Relaxed structures from a DFT study of these cases:
- a 2-atom Re cluster on W(110)
- a single Re adatom on W(110)
- a 3-atom Re cluster on W(110)
- a 4-atom Re cluster on W(110)
- a 5-atom Re cluster on W(110)
- a 6-atom Re cluster on W(110)

They can include metastable forms and reference structures, such as a clean host or a free molecule. Learned potentials proposed many of the starting structures, and made any amorphous part.

A slab (ReW96), relaxed in r2SCAN+rVV10 with the first 48 atoms held:
97
Lattice="10.9521 -7.7443 0 7.3014 10.3257 0 0 0 25.2" pbc="T T F"
W 7.301 -5.163 2
W 10.039 -5.163 2
W 3.651 -2.581 2
W 6.389 -2.581 2
W 9.127 -2.581 2
W 11.865 -2.581 2
W 0 0 2
W 2.738 0 2
W 5.476 0 2
W 8.214 0 2
W 10.952 0 2
W 13.69 0 2
W 1.825 2.581 2
W 4.563 2.581 2
W 7.301 2.581 2
W 10.039 2.581 2
W 12.778 2.581 2
W 15.516 2.581 2
W 3.651 5.163 2
W 6.389 5.163 2
W 9.127 5.163 2
W 11.865 5.163 2
W 5.476 7.744 2
W 8.214 7.744 2
W 9.127 -6.454 4.236
W 5.476 -3.872 4.236
W 8.214 -3.872 4.236
W 10.952 -3.872 4.236
W 1.825 -1.291 4.236
W 4.563 -1.291 4.236
W 7.301 -1.291 4.236
W 10.039 -1.291 4.236
W 12.778 -1.291 4.236
W 0.913 1.291 4.236
W 3.651 1.291 4.236
W 6.389 1.291 4.236
W 9.127 1.291 4.236
W 11.865 1.291 4.236
W 14.603 1.291 4.236
W 2.738 3.872 4.236
W 5.476 3.872 4.236
W 8.214 3.872 4.236
W 10.952 3.872 4.236
W 13.69 3.872 4.236
W 4.563 6.454 4.236
W 7.301 6.454 4.236
W 10.039 6.454 4.236
W 6.389 9.035 4.236
W 4.583 2.609 6.446
W 8.195 7.717 6.446
W 7.302 -5.161 6.486
W 10.05 -5.17 6.491
W 6.378 -2.574 6.492
W 9.126 -2.583 6.487
W 11.861 -2.585 6.482
W 14.597 -2.574 6.481
W 2.738 0 6.472
W 5.474 0.008 6.488
W 8.212 -0.004 6.482
W 10.95 -0.003 6.481
W 13.685 0.004 6.479
W 16.419 0.003 6.481
W 1.833 2.582 6.488
W 7.311 2.579 6.481
W 10.045 2.578 6.479
W 12.78 2.585 6.481
W 15.518 2.586 6.482
W 6.389 5.163 6.483
W 9.132 5.155 6.48
W 11.868 5.167 6.482
W 10.944 7.743 6.488
W 7.303 10.318 6.488
W 8.214 -3.872 8.645
W 13.682 -3.851 8.643
W 10.035 -1.297 8.646
W 12.768 -1.283 8.641
W 15.508 -1.286 8.638
W 6.412 1.29 8.643
W 9.137 1.285 8.641
W 11.865 1.291 8.642
W 14.593 1.297 8.641
W 17.318 1.292 8.643
W 5.476 3.872 8.619
W 8.221 3.867 8.637
W 10.961 3.865 8.641
W 13.695 3.879 8.646
W 10.048 6.432 8.643
W 7.301 6.453 8.619
W 9.14 -6.451 8.653
W 5.474 -3.859 8.653
W 10.954 -3.885 8.653
W 4.528 -1.266 8.749
W 7.288 -1.293 8.653
W 0.948 1.266 8.75
W 3.677 1.328 8.663
W 9.1 8.997 8.663
Re 2.738 0 10.434

A slab (ReW96), relaxed in RPBE with the first 48 atoms held:
97
Lattice="11.0765 -7.8323 0 7.3843 10.443 0 0 0 25.4863" pbc="T T F"
W 7.384 -5.222 2.023
W 10.153 -5.222 2.023
W 3.692 -2.61 2.023
W 6.462 -2.61 2.023
W 9.231 -2.61 2.023
W 12 -2.61 2.023
W 0 0 2.023
W 2.769 0 2.023
W 5.538 0 2.023
W 8.307 0 2.023
W 11.076 0 2.023
W 13.846 0 2.023
W 1.846 2.61 2.023
W 4.615 2.61 2.023
W 7.384 2.61 2.023
W 10.153 2.61 2.023
W 12.923 2.61 2.023
W 15.692 2.61 2.023
W 3.693 5.222 2.023
W 6.462 5.222 2.023
W 9.231 5.222 2.023
W 12 5.222 2.023
W 5.538 7.832 2.023
W 8.307 7.832 2.023
W 9.231 -6.527 4.284
W 5.538 -3.916 4.284
W 8.307 -3.916 4.284
W 11.076 -3.916 4.284
W 1.846 -1.306 4.284
W 4.615 -1.306 4.284
W 7.384 -1.306 4.284
W 10.153 -1.306 4.284
W 12.923 -1.306 4.284
W 0.923 1.306 4.284
W 3.692 1.306 4.284
W 6.462 1.306 4.284
W 9.231 1.306 4.284
W 12 1.306 4.284
W 14.769 1.306 4.284
W 2.769 3.916 4.284
W 5.538 3.916 4.284
W 8.307 3.916 4.284
W 11.076 3.916 4.284
W 13.846 3.916 4.284
W 4.615 6.527 4.284
W 7.384 6.527 4.284
W 10.153 6.527 4.284
W 6.462 9.138 4.284
W 2.769 0 6.547
W 4.636 2.639 6.517
W 8.287 7.804 6.517
W 7.386 -5.22 6.56
W 10.165 -5.23 6.564
W 6.45 -2.603 6.565
W 9.229 -2.613 6.56
W 11.996 -2.615 6.555
W 14.763 -2.603 6.553
W 5.535 0.008 6.562
W 8.305 -0.005 6.555
W 11.074 -0.003 6.553
W 13.84 0.004 6.551
W 16.605 0.003 6.553
W 1.855 2.611 6.562
W 7.394 2.608 6.553
W 10.159 2.607 6.551
W 12.925 2.614 6.553
W 15.695 2.616 6.555
W 6.461 5.222 6.555
W 9.236 5.214 6.552
W 12.003 5.226 6.555
W 11.068 7.832 6.562
W 7.387 10.435 6.562
W 9.245 -6.525 8.744
W 5.535 -3.902 8.744
W 8.307 -3.916 8.736
W 11.08 -3.93 8.744
W 13.839 -3.892 8.733
W 7.37 -1.307 8.744
W 10.15 -1.311 8.737
W 12.914 -1.297 8.731
W 15.684 -1.3 8.728
W 6.486 1.307 8.733
W 9.241 1.3 8.731
W 11.999 1.305 8.733
W 14.758 1.311 8.732
W 17.513 1.304 8.733
W 5.54 3.918 8.708
W 8.315 3.911 8.728
W 11.085 3.908 8.731
W 13.85 3.922 8.737
W 7.383 6.525 8.708
W 10.16 6.503 8.733
W 4.58 -1.281 8.844
W 0.958 1.281 8.844
W 3.72 1.345 8.762
W 9.202 9.098 8.762
Re 2.769 0 10.55

A slab (ReW96), relaxed in PBEsol with the first 48 atoms held:
97
Lattice="10.9275 -7.7269 0 7.285 10.3025 0 0 0 25.1433" pbc="T T F"
W 7.285 -5.151 1.995
W 10.017 -5.151 1.995
W 3.643 -2.575 1.995
W 6.375 -2.575 1.995
W 9.106 -2.575 1.995
W 11.838 -2.575 1.995
W 0 0 1.995
W 2.732 0 1.995
W 5.464 0 1.995
W 8.195 0 1.995
W 10.927 0 1.995
W 13.659 0 1.995
W 1.821 2.575 1.995
W 4.553 2.575 1.995
W 7.285 2.575 1.995
W 10.017 2.575 1.995
W 12.749 2.575 1.995
W 15.481 2.575 1.995
W 3.643 5.151 1.995
W 6.375 5.151 1.995
W 9.106 5.151 1.995
W 11.838 5.151 1.995
W 5.464 7.727 1.995
W 8.195 7.727 1.995
W 9.106 -6.439 4.227
W 5.464 -3.863 4.227
W 8.195 -3.863 4.227
W 10.927 -3.863 4.227
W 1.821 -1.288 4.227
W 4.553 -1.288 4.227
W 7.285 -1.288 4.227
W 10.017 -1.288 4.227
W 12.749 -1.288 4.227
W 0.911 1.288 4.227
W 3.643 1.288 4.227
W 6.375 1.288 4.227
W 9.106 1.288 4.227
W 11.838 1.288 4.227
W 14.57 1.288 4.227
W 2.732 3.863 4.227
W 5.464 3.863 4.227
W 8.195 3.863 4.227
W 10.927 3.863 4.227
W 13.659 3.863 4.227
W 4.553 6.439 4.227
W 7.285 6.44 4.227
W 10.017 6.44 4.227
W 6.375 9.015 4.227
W 4.572 2.602 6.426
W 8.177 7.7 6.426
W 10.027 -5.158 6.471
W 7.286 -5.149 6.467
W 6.364 -2.568 6.472
W 9.105 -2.578 6.467
W 11.835 -2.58 6.463
W 14.564 -2.568 6.461
W 2.732 0 6.456
W 5.462 0.007 6.47
W 8.193 -0.005 6.463
W 10.925 -0.004 6.46
W 13.654 0.004 6.458
W 16.382 0.003 6.461
W 1.828 2.576 6.47
W 7.294 2.573 6.461
W 10.022 2.572 6.458
W 12.751 2.579 6.46
W 15.484 2.581 6.463
W 9.112 5.144 6.461
W 6.374 5.151 6.464
W 11.842 5.156 6.463
W 10.921 7.727 6.47
W 7.287 10.296 6.47
W 9.12 -6.437 8.626
W 8.196 -3.863 8.617
W 10.93 -3.877 8.626
W 5.461 -3.85 8.626
W 13.652 -3.837 8.616
W 7.271 -1.29 8.626
W 10.014 -1.292 8.618
W 12.74 -1.279 8.613
W 15.474 -1.283 8.611
W 3.676 1.336 8.635
W 6.402 1.29 8.616
W 9.118 1.283 8.613
W 11.838 1.288 8.613
W 14.559 1.293 8.613
W 17.275 1.286 8.616
W 5.466 3.867 8.593
W 8.203 3.859 8.611
W 10.936 3.854 8.613
W 13.662 3.868 8.618
W 7.282 6.436 8.593
W 10.024 6.413 8.616
W 9.072 8.967 8.635
W 4.516 -1.262 8.719
W 0.947 1.262 8.719
Re 2.732 0 10.395

A slab (Re2W96), relaxed in r2SCAN+rVV10 with the first 48 atoms held:
98
Lattice="10.9521 -7.7443 0 7.3014 10.3257 0 0 0 25.2" pbc="T T F"
W 7.301 -5.163 2
W 10.039 -5.163 2
W 3.651 -2.581 2
W 6.389 -2.581 2
W 9.127 -2.581 2
W 11.865 -2.581 2
W 0 0 2
W 2.738 0 2
W 5.476 0 2
W 8.214 0 2
W 10.952 0 2
W 13.69 0 2
W 1.825 2.581 2
W 4.563 2.581 2
W 7.301 2.581 2
W 10.039 2.581 2
W 12.778 2.581 2
W 15.516 2.581 2
W 3.651 5.163 2
W 6.389 5.163 2
W 9.127 5.163 2
W 11.865 5.163 2
W 5.476 7.744 2
W 8.214 7.744 2
W 9.127 -6.454 4.236
W 5.476 -3.872 4.236
W 8.214 -3.872 4.236
W 10.952 -3.872 4.236
W 1.825 -1.291 4.236
W 4.563 -1.291 4.236
W 7.301 -1.291 4.236
W 10.039 -1.291 4.236
W 12.778 -1.291 4.236
W 0.913 1.291 4.236
W 3.651 1.291 4.236
W 6.389 1.291 4.236
W 9.127 1.291 4.236
W 11.865 1.291 4.236
W 14.603 1.291 4.236
W 2.738 3.872 4.236
W 5.476 3.872 4.236
W 8.214 3.872 4.236
W 10.952 3.872 4.236
W 13.69 3.872 4.236
W 4.563 6.454 4.236
W 7.301 6.454 4.236
W 10.039 6.454 4.236
W 6.389 9.035 4.236
W 7.295 -5.155 6.48
W 10.034 -5.154 6.481
W 6.383 -2.579 6.48
W 9.116 -2.578 6.48
W 11.845 -2.598 6.453
W 14.578 -2.604 6.456
W 0.02 0.017 6.453
W 2.749 -0.004 6.48
W 5.482 -0.003 6.48
W 8.221 0.004 6.483
W 10.958 -0.007 6.494
W 13.689 0.001 6.48
W 1.831 2.573 6.481
W 4.57 2.573 6.48
W 7.306 2.582 6.484
W 10.049 2.575 6.496
W 12.786 2.585 6.486
W 15.54 2.604 6.456
W 6.381 5.16 6.486
W 9.117 5.169 6.496
W 11.86 5.162 6.484
W 5.478 7.743 6.48
W 10.945 7.74 6.483
W 8.208 7.751 6.495
W 9.12 -6.432 8.618
W 5.466 -3.864 8.643
W 8.204 -3.858 8.641
W 10.95 -3.855 8.616
W 4.567 -1.3 8.642
W 7.298 -1.282 8.642
W 10.034 -1.28 8.648
W 0.914 1.273 8.616
W 3.661 1.277 8.641
W 6.399 1.282 8.643
W 2.745 3.85 8.618
W 5.491 3.857 8.644
W 13.675 3.887 8.644
W 9.132 9.025 8.649
W 12.785 -1.306 8.693
W 9.15 1.295 8.66
W 14.602 1.339 8.698
W 17.333 1.306 8.694
W 8.215 3.874 8.653
W 10.951 3.87 8.653
W 4.564 6.405 8.698
W 10.017 6.449 8.66
W 11.894 1.297 8.752
W 7.272 6.447 8.752
Re 13.74 0.005 10.523
Re 16.381 -0.008 10.524

A slab (Re2W96), relaxed in RPBE with the first 48 atoms held:
98
Lattice="11.0765 -7.8323 0 7.3843 10.443 0 0 0 25.4863" pbc="T T F"
W 7.384 -5.222 2.023
W 10.153 -5.222 2.023
W 3.692 -2.61 2.023
W 6.462 -2.61 2.023
W 9.231 -2.61 2.023
W 12 -2.61 2.023
W 0 0 2.023
W 2.769 0 2.023
W 5.538 0 2.023
W 8.307 0 2.023
W 11.076 0 2.023
W 13.846 0 2.023
W 1.846 2.61 2.023
W 4.615 2.61 2.023
W 7.384 2.61 2.023
W 10.153 2.61 2.023
W 12.923 2.61 2.023
W 15.692 2.61 2.023
W 3.693 5.222 2.023
W 6.462 5.222 2.023
W 9.231 5.222 2.023
W 12 5.222 2.023
W 5.538 7.832 2.023
W 8.307 7.832 2.023
W 9.231 -6.527 4.284
W 5.538 -3.916 4.284
W 8.307 -3.916 4.284
W 11.076 -3.916 4.284
W 1.846 -1.306 4.284
W 4.615 -1.306 4.284
W 7.384 -1.306 4.284
W 10.153 -1.306 4.284
W 12.923 -1.306 4.284
W 0.923 1.306 4.284
W 3.692 1.306 4.284
W 6.462 1.306 4.284
W 9.231 1.306 4.284
W 12 1.306 4.284
W 14.769 1.306 4.284
W 2.769 3.916 4.284
W 5.538 3.916 4.284
W 8.307 3.916 4.284
W 11.076 3.916 4.284
W 13.846 3.916 4.284
W 4.615 6.527 4.284
W 7.384 6.527 4.284
W 10.153 6.527 4.284
W 6.462 9.138 4.284
W 11.979 -2.628 6.525
W 14.741 -2.633 6.527
W 0.021 0.018 6.525
W 15.72 2.633 6.527
W 7.378 -5.214 6.552
W 10.148 -5.212 6.554
W 6.455 -2.608 6.552
W 9.219 -2.607 6.552
W 2.78 -0.004 6.552
W 5.544 -0.003 6.551
W 8.315 0.005 6.556
W 11.084 -0.007 6.57
W 13.844 0.001 6.556
W 1.851 2.602 6.554
W 4.622 2.603 6.553
W 7.39 2.611 6.557
W 10.165 2.604 6.57
W 12.932 2.613 6.56
W 6.451 5.219 6.559
W 9.219 5.228 6.57
W 11.994 5.221 6.557
W 5.54 7.832 6.556
W 8.3 7.839 6.57
W 11.069 7.828 6.556
W 9.226 -6.503 8.707
W 5.529 -3.905 8.733
W 8.297 -3.902 8.732
W 11.075 -3.899 8.707
W 4.619 -1.313 8.733
W 7.38 -1.297 8.733
W 10.147 -1.298 8.739
W 0.925 1.288 8.707
W 3.703 1.291 8.732
W 6.47 1.294 8.733
W 2.773 3.892 8.707
W 5.551 3.899 8.734
W 8.307 3.918 8.744
W 11.077 3.914 8.744
W 13.833 3.934 8.734
W 9.237 9.13 8.739
W 12.931 -1.32 8.795
W 9.253 1.308 8.751
W 12.027 1.313 8.846
W 17.53 1.32 8.795
W 14.77 1.358 8.798
W 4.614 6.474 8.797
W 7.356 6.519 8.847
W 10.131 6.524 8.751
Re 13.895 0.018 10.643
Re 16.566 -0.019 10.643

A slab (Re2W96), relaxed in PBEsol with the first 48 atoms held:
98
Lattice="10.9275 -7.7269 0 7.285 10.3025 0 0 0 25.1433" pbc="T T F"
W 7.285 -5.151 1.995
W 10.017 -5.151 1.995
W 3.643 -2.575 1.995
W 6.375 -2.575 1.995
W 9.106 -2.575 1.995
W 11.838 -2.575 1.995
W 0 0 1.995
W 2.732 0 1.995
W 5.464 0 1.995
W 8.195 0 1.995
W 10.927 0 1.995
W 13.659 0 1.995
W 1.821 2.575 1.995
W 4.553 2.575 1.995
W 7.285 2.575 1.995
W 10.017 2.575 1.995
W 12.749 2.575 1.995
W 15.481 2.575 1.995
W 3.643 5.151 1.995
W 6.375 5.151 1.995
W 9.106 5.151 1.995
W 11.838 5.151 1.995
W 5.464 7.727 1.995
W 8.195 7.727 1.995
W 9.106 -6.439 4.227
W 5.464 -3.863 4.227
W 8.195 -3.863 4.227
W 10.927 -3.863 4.227
W 1.821 -1.288 4.227
W 4.553 -1.288 4.227
W 7.285 -1.288 4.227
W 10.017 -1.288 4.227
W 12.749 -1.288 4.227
W 0.911 1.288 4.227
W 3.643 1.288 4.227
W 6.375 1.288 4.227
W 9.106 1.288 4.227
W 11.838 1.288 4.227
W 14.57 1.288 4.227
W 2.732 3.863 4.227
W 5.464 3.863 4.227
W 8.195 3.863 4.227
W 10.927 3.863 4.227
W 13.659 3.863 4.227
W 4.553 6.439 4.227
W 7.285 6.44 4.227
W 10.017 6.44 4.227
W 6.375 9.015 4.227
W 11.82 -2.59 6.437
W 14.545 -2.597 6.436
W 0.018 0.014 6.437
W 15.505 2.597 6.436
W 7.279 -5.144 6.461
W 10.012 -5.142 6.463
W 6.369 -2.573 6.46
W 9.097 -2.571 6.461
W 2.741 -0.004 6.46
W 5.469 -0.003 6.46
W 8.203 0.005 6.464
W 10.934 -0.004 6.476
W 13.658 0.001 6.463
W 1.826 2.567 6.464
W 4.559 2.568 6.462
W 7.291 2.576 6.465
W 10.027 2.57 6.476
W 12.757 2.579 6.466
W 6.366 5.148 6.466
W 9.096 5.157 6.476
W 11.832 5.151 6.465
W 5.465 7.726 6.463
W 8.189 7.731 6.476
W 10.92 7.722 6.464
W 9.103 -6.413 8.591
W 5.457 -3.851 8.615
W 8.187 -3.848 8.616
W 10.925 -3.848 8.593
W 1.829 -1.294 8.622
W 4.557 -1.295 8.615
W 7.281 -1.281 8.615
W 10.01 -1.281 8.622
W 0.913 1.273 8.593
W 3.652 1.273 8.616
W 6.381 1.276 8.615
W 9.127 1.289 8.633
W 2.735 3.838 8.591
W 5.477 3.843 8.618
W 8.196 3.865 8.625
W 10.927 3.862 8.625
W 13.646 3.884 8.618
W 9.996 6.438 8.633
W 12.752 -1.303 8.67
W 11.863 1.293 8.715
W 14.575 1.347 8.667
W 17.299 1.303 8.67
W 4.548 6.381 8.667
W 7.259 6.434 8.714
Re 13.733 0.017 10.498
Re 16.313 -0.013 10.498

A slab (Re3W96), relaxed in r2SCAN+rVV10 with the first 48 atoms held:
99
Lattice="10.9521 -7.7443 0 7.3014 10.3257 0 0 0 25.2" pbc="T T F"
W 7.301 -5.163 2
W 10.039 -5.163 2
W 3.651 -2.581 2
W 6.389 -2.581 2
W 9.127 -2.581 2
W 11.865 -2.581 2
W 0 0 2
W 2.738 0 2
W 5.476 0 2
W 8.214 0 2
W 10.952 0 2
W 13.69 0 2
W 1.825 2.581 2
W 4.563 2.581 2
W 7.301 2.581 2
W 10.039 2.581 2
W 12.778 2.581 2
W 15.516 2.581 2
W 3.651 5.163 2
W 6.389 5.163 2
W 9.127 5.163 2
W 11.865 5.163 2
W 5.476 7.744 2
W 8.214 7.744 2
W 9.127 -6.454 4.236
W 5.476 -3.872 4.236
W 8.214 -3.872 4.236
W 10.952 -3.872 4.236
W 1.825 -1.291 4.236
W 4.563 -1.291 4.236
W 7.301 -1.291 4.236
W 10.039 -1.291 4.236
W 12.778 -1.291 4.236
W 0.913 1.291 4.236
W 3.651 1.291 4.236
W 6.389 1.291 4.236
W 9.127 1.291 4.236
W 11.865 1.291 4.236
W 14.603 1.291 4.236
W 2.738 3.872 4.236
W 5.476 3.872 4.236
W 8.214 3.872 4.236
W 10.952 3.872 4.236
W 13.69 3.872 4.236
W 4.563 6.454 4.236
W 7.301 6.454 4.236
W 10.039 6.454 4.236
W 6.389 9.035 4.236
W 10.031 -5.165 6.49
W 6.387 -2.583 6.489
W 9.129 -2.58 6.485
W 11.862 -2.578 6.497
W 0.002 0.003 6.481
W 2.739 -0.009 6.49
W 5.476 0.002 6.485
W 8.237 0.033 6.456
W 10.973 0.01 6.458
W 13.699 -0.004 6.48
W 1.825 2.581 6.504
W 4.568 2.58 6.497
W 7.304 2.605 6.458
W 10.044 2.589 6.482
W 12.784 2.572 6.48
W 15.52 2.577 6.48
W 11.853 5.147 6.462
W 14.579 5.147 6.462
W 3.644 5.154 6.485
W 6.382 5.17 6.48
W 9.115 5.166 6.48
W 5.475 7.743 6.477
W 8.209 7.747 6.48
W 10.945 7.717 6.462
W 9.141 -6.464 8.646
W 1.811 -1.281 8.646
W 9.152 1.326 8.614
W 11.881 1.271 8.624
W 14.611 1.279 8.642
W 8.191 3.881 8.624
W 10.967 3.894 8.618
W 13.699 3.863 8.619
W 4.556 6.443 8.639
W 7.287 6.458 8.642
W 10.028 6.459 8.619
W 6.386 9.031 8.64
W 5.489 -3.854 8.722
W 8.221 -3.916 8.719
W 4.52 -1.299 8.719
W 10.041 -1.272 8.693
W 12.779 -1.306 8.653
W 7.347 -1.226 8.701
W 0.917 1.296 8.657
W 6.405 1.299 8.693
W 2.72 3.846 8.668
W 5.461 3.869 8.653
W 10.927 -3.878 8.751
W 3.654 1.265 8.751
Re 9.043 -2.585 10.564
Re 6.484 -2.449 10.606
Re 5.503 -0.081 10.565

A slab (Re3W96), relaxed in r2SCAN+rVV10 with the first 48 atoms held:
99
Lattice="10.9521 -7.7443 0 7.3014 10.3257 0 0 0 25.2" pbc="T T F"
W 7.301 -5.163 2
W 10.039 -5.163 2
W 3.651 -2.581 2
W 6.389 -2.581 2
W 9.127 -2.581 2
W 11.865 -2.581 2
W 0 0 2
W 2.738 0 2
W 5.476 0 2
W 8.214 0 2
W 10.952 0 2
W 13.69 0 2
W 1.825 2.581 2
W 4.563 2.581 2
W 7.301 2.581 2
W 10.039 2.581 2
W 12.778 2.581 2
W 15.516 2.581 2
W 3.651 5.163 2
W 6.389 5.163 2
W 9.127 5.163 2
W 11.865 5.163 2
W 5.476 7.744 2
W 8.214 7.744 2
W 9.127 -6.454 4.236
W 5.476 -3.872 4.236
W 8.214 -3.872 4.236
W 10.952 -3.872 4.236
W 1.825 -1.291 4.236
W 4.563 -1.291 4.236
W 7.301 -1.291 4.236
W 10.039 -1.291 4.236
W 12.778 -1.291 4.236
W 0.913 1.291 4.236
W 3.651 1.291 4.236
W 6.389 1.291 4.236
W 9.127 1.291 4.236
W 11.865 1.291 4.236
W 14.603 1.291 4.236
W 2.738 3.872 4.236
W 5.476 3.872 4.236
W 8.214 3.872 4.236
W 10.952 3.872 4.236
W 13.69 3.872 4.236
W 4.563 6.454 4.236
W 7.301 6.454 4.236
W 10.039 6.454 4.236
W 6.389 9.035 4.236
W 10.009 -5.182 6.458
W 12.754 -5.182 6.46
W 3.658 -2.583 6.481
W 6.399 -2.585 6.495
W 9.128 -2.583 6.492
W 11.865 -2.581 6.482
W 14.601 -2.579 6.492
W 2.745 -0.01 6.482
W 5.485 -0.005 6.488
W 8.223 0.004 6.492
W 10.975 0.019 6.46
W 13.72 0.019 6.458
W 4.555 2.577 6.492
W 7.292 2.586 6.488
W 10.032 2.592 6.482
W 12.772 2.589 6.481
W 15.515 2.581 6.484
W 6.378 5.167 6.495
W 9.119 5.164 6.481
W 11.856 5.167 6.48
W 14.58 5.153 6.461
W 8.222 7.74 6.48
W 5.498 7.755 6.461
W 7.307 10.318 6.481
W 5.48 -3.862 8.648
W 0.922 1.263 8.62
W 3.669 1.268 8.646
W 9.108 1.313 8.646
W 11.855 1.318 8.62
W 14.599 1.299 8.616
W 10.943 3.889 8.643
W 13.686 3.904 8.628
W 16.432 3.864 8.616
W 7.297 6.443 8.648
W 10.039 6.454 8.641
W 6.393 9.004 8.628
W 9.136 9.018 8.643
W 8.239 -3.866 8.72
W 10.964 -3.923 8.705
W 4.587 -1.301 8.654
W 7.307 -1.279 8.735
W 15.49 -1.296 8.72
W 10.029 -1.238 8.724
W 12.766 -1.24 8.705
W 6.389 1.29 8.654
W 2.749 3.819 8.724
W 5.471 3.86 8.735
W 8.191 3.882 8.654
Re 11.866 -2.582 10.529
Re 14.511 -2.635 10.579
Re 9.222 -2.53 10.58

A slab (Re3W96), relaxed in RPBE with the first 48 atoms held:
99
Lattice="11.0765 -7.8323 0 7.3843 10.443 0 0 0 25.4863" pbc="T T F"
W 7.384 -5.222 2.023
W 10.153 -5.222 2.023
W 3.692 -2.61 2.023
W 6.462 -2.61 2.023
W 9.231 -2.61 2.023
W 12 -2.61 2.023
W 0 0 2.023
W 2.769 0 2.023
W 5.538 0 2.023
W 8.307 0 2.023
W 11.076 0 2.023
W 13.846 0 2.023
W 1.846 2.61 2.023
W 4.615 2.61 2.023
W 7.384 2.61 2.023
W 10.153 2.61 2.023
W 12.923 2.61 2.023
W 15.692 2.61 2.023
W 3.693 5.222 2.023
W 6.462 5.222 2.023
W 9.231 5.222 2.023
W 12 5.222 2.023
W 5.538 7.832 2.023
W 8.307 7.832 2.023
W 9.231 -6.527 4.284
W 5.538 -3.916 4.284
W 8.307 -3.916 4.284
W 11.076 -3.916 4.284
W 1.846 -1.306 4.284
W 4.615 -1.306 4.284
W 7.384 -1.306 4.284
W 10.153 -1.306 4.284
W 12.923 -1.306 4.284
W 0.923 1.306 4.284
W 3.692 1.306 4.284
W 6.462 1.306 4.284
W 9.231 1.306 4.284
W 12 1.306 4.284
W 14.769 1.306 4.284
W 2.769 3.916 4.284
W 5.538 3.916 4.284
W 8.307 3.916 4.284
W 11.076 3.916 4.284
W 13.846 3.916 4.284
W 4.615 6.527 4.284
W 7.384 6.527 4.284
W 10.153 6.527 4.284
W 6.462 9.138 4.284
W 8.332 0.035 6.527
W 11.098 0.01 6.528
W 7.387 2.634 6.528
W 11.988 5.205 6.532
W 14.742 5.207 6.533
W 5.537 7.831 6.549
W 11.071 7.803 6.533
W 10.144 -5.222 6.564
W 6.46 -2.612 6.567
W 9.231 -2.609 6.562
W 11.996 -2.607 6.571
W 0.003 0.004 6.554
W 2.772 -0.01 6.564
W 5.54 0.002 6.562
W 13.855 -0.004 6.552
W 1.846 2.61 6.578
W 4.62 2.608 6.571
W 10.159 2.618 6.553
W 12.93 2.601 6.553
W 15.696 2.607 6.552
W 3.685 5.212 6.558
W 6.454 5.229 6.552
W 9.219 5.225 6.552
W 8.302 7.835 6.552
W 12.926 -1.317 8.743
W 0.927 1.311 8.747
W 9.258 1.345 8.7
W 12.016 1.288 8.714
W 14.776 1.294 8.733
W 5.526 3.915 8.743
W 8.285 3.926 8.714
W 11.092 3.937 8.709
W 13.851 3.907 8.707
W 16.626 3.902 8.736
W 4.608 6.517 8.73
W 7.371 6.53 8.733
W 10.143 6.529 8.708
W 6.455 9.129 8.73
W 9.213 9.143 8.736
W 8.312 -3.964 8.818
W 5.553 -3.896 8.823
W 11.055 -3.922 8.841
W 4.568 -1.318 8.818
W 10.157 -1.288 8.793
W 7.436 -1.232 8.804
W 3.694 1.283 8.841
W 6.476 1.314 8.793
W 2.753 3.893 8.759
Re 9.144 -2.629 10.684
Re 6.565 -2.463 10.732
Re 5.548 -0.087 10.684

A slab (Re3W96), relaxed in PBEsol with the first 48 atoms held:
99
Lattice="10.9275 -7.7269 0 7.285 10.3025 0 0 0 25.1433" pbc="T T F"
W 7.285 -5.151 1.995
W 10.017 -5.151 1.995
W 3.643 -2.575 1.995
W 6.375 -2.575 1.995
W 9.106 -2.575 1.995
W 11.838 -2.575 1.995
W 0 0 1.995
W 2.732 0 1.995
W 5.464 0 1.995
W 8.195 0 1.995
W 10.927 0 1.995
W 13.659 0 1.995
W 1.821 2.575 1.995
W 4.553 2.575 1.995
W 7.285 2.575 1.995
W 10.017 2.575 1.995
W 12.749 2.575 1.995
W 15.481 2.575 1.995
W 3.643 5.151 1.995
W 6.375 5.151 1.995
W 9.106 5.151 1.995
W 11.838 5.151 1.995
W 5.464 7.727 1.995
W 8.195 7.727 1.995
W 9.106 -6.439 4.227
W 5.464 -3.863 4.227
W 8.195 -3.863 4.227
W 10.927 -3.863 4.227
W 1.821 -1.288 4.227
W 4.553 -1.288 4.227
W 7.285 -1.288 4.227
W 10.017 -1.288 4.227
W 12.749 -1.288 4.227
W 0.911 1.288 4.227
W 3.643 1.288 4.227
W 6.375 1.288 4.227
W 9.106 1.288 4.227
W 11.838 1.288 4.227
W 14.57 1.288 4.227
W 2.732 3.863 4.227
W 5.464 3.863 4.227
W 8.195 3.863 4.227
W 10.927 3.863 4.227
W 13.659 3.863 4.227
W 4.553 6.439 4.227
W 7.285 6.44 4.227
W 10.017 6.44 4.227
W 6.375 9.015 4.227
W 8.218 0.032 6.436
W 10.947 0.008 6.439
W 7.286 2.597 6.439
W 11.829 5.138 6.443
W 14.547 5.138 6.442
W 10.923 7.701 6.442
W 10.009 -5.152 6.472
W 6.373 -2.577 6.473
W 9.108 -2.574 6.468
W 11.835 -2.574 6.479
W 0.003 0.004 6.463
W 2.733 -0.008 6.472
W 5.464 0.002 6.468
W 13.668 -0.004 6.461
W 1.821 2.575 6.486
W 4.555 2.574 6.479
W 10.023 2.584 6.463
W 12.755 2.566 6.462
W 15.485 2.572 6.461
W 3.635 5.141 6.466
W 6.367 5.158 6.461
W 9.095 5.154 6.462
W 5.463 7.726 6.457
W 8.191 7.73 6.461
W 12.754 -1.298 8.626
W 0.914 1.294 8.63
W 9.135 1.329 8.586
W 11.856 1.273 8.6
W 14.577 1.276 8.616
W 2.717 3.843 8.642
W 16.402 3.848 8.621
W 5.453 3.865 8.626
W 8.175 3.875 8.6
W 10.941 3.883 8.594
W 13.664 3.852 8.592
W 4.547 6.431 8.611
W 7.272 6.441 8.616
W 10.004 6.44 8.592
W 6.367 9.004 8.611
W 9.087 9.02 8.621
W 5.472 -3.852 8.695
W 8.193 -3.914 8.687
W 10.906 -3.866 8.716
W 4.506 -1.307 8.687
W 10.027 -1.265 8.667
W 7.339 -1.211 8.672
W 3.646 1.267 8.717
W 6.392 1.305 8.668
Re 9.009 -2.586 10.529
Re 5.485 -0.094 10.529
Re 6.473 -2.435 10.579
